Relaxed surfaces of ZrAl4C4 (P-3m1)

Miller indices refer to the conventional cell with roughly a = 3.4 Å, c = 22.1 Å. A slab's termination, or an adsorbate's site, needn't be the most stable one. Unless it was free, the lattice is the bulk crystal's, which may come from another functional.

A (01-12) slab (32 Al, 32 C and 8 Zr atoms), relaxed in r2SCAN:
72
Lattice="3.3382 0 0 0 22.7249 0 0 0 27.119" pbc="T T F"
Al 0 17.829 7.732
C 0 15.946 7.955
C 1.669 18.879 8.253
Al 0 14.087 8.52
Al 1.669 9.504 8.934
Al 1.669 16.017 8.931
Zr 0 20.461 8.93
C 1.669 7.638 9.153
C 1.669 13.662 9.388
C 0 10.577 9.536
C 1.669 21.952 9.456
Al 1.669 5.772 9.691
Zr 0 0.802 10.048
Al 1.669 11.829 10.016
Al 0 7.7 10.145
Al 1.669 18.481 10.347
C 1.669 2.3 10.582
C 0 5.356 10.563
C 1.669 16.608 10.811
C 0 19.587 11.008
Al 0 3.479 11.114
Al 1.669 14.538 11.23
Al 0 10.181 11.559
Zr 1.669 21.184 11.633
Al 0 16.537 11.833
C 0 8.304 12.018
C 0 0.012 12.157
C 1.669 11.382 12.193
C 0 14.421 12.275
Al 0 6.217 12.422
Zr 1.669 1.586 12.749
Al 0 12.571 12.838
Al 1.669 8.217 13.032
Al 0 19.188 13.125
C 0 3.16 13.319
C 1.669 6.127 13.466
C 0 17.334 13.653
C 1.669 20.3 13.8
Al 1.669 4.273 13.994
Al 0 15.244 14.087
Al 1.669 10.889 14.281
Zr 0 21.874 14.37
Al 1.669 17.244 14.697
C 1.669 9.04 14.844
C 0 12.078 14.926
C 1.669 0.723 14.962
C 1.669 15.156 15.101
Al 1.669 6.924 15.286
Zr 0 2.277 15.486
Al 1.669 13.28 15.56
Al 0 8.923 15.889
Al 1.669 19.982 16.005
C 1.669 3.874 16.111
C 0 6.852 16.308
C 0 21.161 16.537
C 1.669 18.104 16.556
Al 0 4.979 16.772
Al 1.669 15.761 16.974
Al 0 11.631 17.103
Zr 1.669 22.659 17.071
Al 0 17.689 17.428
C 1.669 12.884 17.583
C 0 1.509 17.663
C 0 9.799 17.731
C 0 15.823 17.967
Zr 1.669 2.999 18.189
Al 0 7.443 18.188
Al 0 13.956 18.185
Al 1.669 9.373 18.599
C 0 4.582 18.866
C 1.669 7.514 19.164
Al 1.669 5.631 19.387

A (0001) slab with O added as an adsorbate (32 Al, 32 C, 1 O and 8 Zr atoms), relaxed in r2SCAN with the first 36 atoms held:
73
Lattice="6.6806 0 0 -3.3403 5.7856 0 0 0 35.1618" pbc="T T F"
Al 1.67 0.964 6.337
Al 5.01 0.964 6.337
Al 0 3.857 6.337
Al 3.34 3.857 6.337
C 0 0 6.538
C 3.34 0 6.538
C -1.67 2.893 6.538
C 1.67 2.893 6.538
Al 0 0 8.5
Al 3.34 0 8.5
Al -1.67 2.893 8.5
Al 1.67 2.893 8.5
C 1.67 0.964 9.398
C 5.01 0.964 9.398
C 0 3.857 9.398
C 3.34 3.857 9.398
Zr 0 1.929 10.799
Zr 3.34 1.929 10.799
Zr -1.67 4.821 10.799
Zr 1.67 4.821 10.799
C 0 0 12.159
C 3.34 0 12.159
C -1.67 2.893 12.159
C 1.67 2.893 12.159
Zr 1.67 0.964 13.518
Zr 5.01 0.964 13.518
Zr 0 3.857 13.518
Zr 3.34 3.857 13.518
C 0 1.929 14.915
C 3.34 1.929 14.915
C -1.67 4.821 14.915
C 1.67 4.821 14.915
Al 0 0 15.815
Al 3.34 0 15.815
Al -1.67 2.893 15.815
Al 1.67 2.893 15.815
C 6.679 0 17.754
C 1.67 2.893 17.754
C 5.009 2.891 17.754
C -0.001 5.785 17.754
Al 0 1.929 18.067
Al 3.338 1.928 18.065
Al -1.672 4.82 18.065
Al 1.669 4.82 18.065
Al 3.34 0 19.892
Al 1.67 2.892 19.902
Al 5.007 2.889 19.898
Al 3.335 5.785 19.898
C 0 1.929 20.249
C -1.672 4.82 20.239
C 3.337 1.926 20.255
C 1.666 4.82 20.255
Al -1.664 4.825 22.144
Al -0.016 1.919 22.165
Al 3.34 1.917 22.175
Al 1.66 4.827 22.175
C 6.67 0.005 23.141
C 5.009 2.881 23.141
C 1.679 2.898 23.194
C -0.009 5.78 23.172
Al 1.638 0.926 24.145
Al -0.049 3.849 24.145
Al 3.38 3.88 24.111
Al 5.001 0.959 24.223
C 3.128 3.735 25.986
C 1.584 0.872 26.073
C -0.123 3.829 26.073
C 4.955 0.932 26.201
Al 1.462 2.773 26.252
Al -0.068 5.746 26.348
Al 4.916 2.885 26.456
Al 3.287 5.708 26.456
O 3.794 4.119 27.334

A (0001) slab with O added as an adsorbate (32 Al, 32 C, 1 O and 8 Zr atoms), relaxed in r2SCAN with the first 36 atoms held:
73
Lattice="6.6806 0 0 -3.3403 5.7856 0 0 0 35.1618" pbc="T T F"
Al 0 0 6.348
Al 3.34 0 6.348
Al -1.67 2.893 6.348
Al 1.67 2.893 6.348
C 1.67 0.964 6.568
C 5.01 0.964 6.568
C 0 3.857 6.568
C 3.34 3.857 6.568
Al 1.67 0.964 8.509
Al 5.01 0.964 8.509
Al 0 3.857 8.509
Al 3.34 3.857 8.509
C 0 0 9.505
C 3.34 0 9.505
C -1.67 2.893 9.505
C 1.67 2.893 9.505
Al 0 1.929 10.501
Al 3.34 1.929 10.501
Al -1.67 4.821 10.501
Al 1.67 4.821 10.501
C 0 1.929 12.417
C 3.34 1.929 12.417
C -1.67 4.821 12.417
C 1.67 4.821 12.417
Al 0 0 12.763
Al 3.34 0 12.763
Al -1.67 2.893 12.763
Al 1.67 2.893 12.763
Al 0 1.929 14.594
Al 3.34 1.929 14.594
Al -1.67 4.821 14.594
Al 1.67 4.821 14.594
C 0 0 14.911
C 3.34 0 14.911
C -1.67 2.893 14.911
C 1.67 2.893 14.911
Al 1.67 2.893 16.85
Al 3.342 0.001 16.851
Al 6.678 0 16.851
Al 5.009 2.891 16.851
C 0.001 1.929 17.744
C 3.338 1.929 17.741
C -1.67 4.822 17.745
C 1.669 4.82 17.741
Zr 1.669 0.964 19.144
Zr 0 3.856 19.144
Zr 3.338 3.856 19.148
Zr 5.009 0.964 19.159
C 3.341 0 20.504
C 1.671 2.893 20.511
C 5.007 2.889 20.503
C 3.335 5.785 20.503
Zr -1.67 4.821 21.843
Zr 0.005 1.932 21.867
Zr 3.337 1.933 21.867
Zr 1.673 4.816 21.867
C 1.667 0.967 23.245
C 0 3.853 23.245
C 5 0.958 23.309
C 3.338 3.856 23.277
Al -0.042 5.761 24.127
Al -1.656 2.923 24.152
Al 1.67 2.893 24.21
Al -3.307 5.783 24.152
C 3.538 0.114 26.038
C 0.103 0.015 26.102
C -1.606 2.975 26.102
C 1.708 2.914 26.209
Al 5.206 1.077 26.256
Al 3.389 3.885 26.35
Al 1.734 0.964 26.471
Al 0.031 3.912 26.471
O -0.483 5.507 27.354

A (0001) slab with H added as an adsorbate (24 Al, 24 C, 1 H and 6 Zr atoms), relaxed in RPBE with the first 42 atoms held:
55
Lattice="0 5.8402 0 -5.0577 2.9201 0 0 0 35.3447" pbc="T T F"
Al 0 0 6.358
Al -1.686 2.92 6.358
Al -3.372 5.84 6.358
C -1.686 0.973 6.565
C -3.372 3.893 6.565
C 0 3.893 6.565
Al -1.686 0.973 8.535
Al -3.372 3.893 8.535
Al 0 3.893 8.535
C 0 0 9.548
C -1.686 2.92 9.548
C -3.372 5.84 9.548
Al -3.372 1.947 10.557
Al 0 1.947 10.557
Al -1.686 4.867 10.557
C -3.372 1.947 12.498
C 0 1.947 12.498
C -1.686 4.867 12.498
Al 0 0 12.846
Al -1.686 2.92 12.846
Al -3.372 5.84 12.846
Al -3.372 1.947 14.719
Al 0 1.947 14.719
Al -1.686 4.867 14.719
C 0 0 15.028
C -1.686 2.92 15.028
C -3.372 5.84 15.028
Al 0 0 16.991
Al -1.686 2.92 16.991
Al -3.372 5.84 16.991
C -3.372 1.947 17.888
C 0 1.947 17.888
C -1.686 4.867 17.888
Zr -1.686 0.973 19.298
Zr -3.372 3.893 19.298
Zr 0 3.893 19.298
C 0 0 20.657
C -1.686 2.92 20.657
C -3.372 5.84 20.657
Zr -3.372 1.947 22.015
Zr 0 1.947 22.015
Zr -1.686 4.867 22.015
C -3.372 3.916 23.514
C -5.044 6.803 23.516
C -1.698 6.803 23.516
Al -5.046 2.916 24.296
Al -1.696 2.919 24.296
Al -3.37 5.846 24.306
C -1.694 2.895 26.302
C -5.053 8.733 26.302
Al -1.615 0.984 26.354
Al -3.373 3.806 26.413
Al -0.071 3.903 26.359
C -3.374 5.812 26.376
H -3.359 5.997 27.477
